Relaxed structures from a DFT study of gaseous AlMe(NH3); name: ammine(methyl)aluminium

They can include metastable forms and fragments. An ion may have rearranged or come apart. Learned potentials proposed many of the starting structures.

The neutral form of AlMe(NH3) (1 Al, 1 C, 6 H and 1 N atoms, singlet), relaxed in ωB97X-D3(BJ):
9
pbc="F F F"
Al 0.446 0.984 -1.158
C 0.416 -1.019 -0.917
H 0.959 -1.346 -0.018
H 0.859 -1.553 -1.765
H -0.615 -1.392 -0.815
N -0.423 1.082 0.913
H -0.784 1.999 1.156
H -1.166 0.397 1.026
H 0.307 0.847 1.579

The cation of AlMe(NH3) (1 Al, 1 C, 6 H and 1 N atoms, charge +1, doublet), relaxed in ωB97X-D3(BJ):
9
pbc="F F F"
Al 0.592 0.773 0.732
C 1.137 0.314 -1.072
H 0.35 0.6 -1.779
H 2.06 0.82 -1.359
H 1.294 -0.767 -1.148
N -1.116 -0.279 1.112
H -1.542 -0.068 2.015
H -1.829 -0.106 0.4
H -0.946 -1.287 1.098
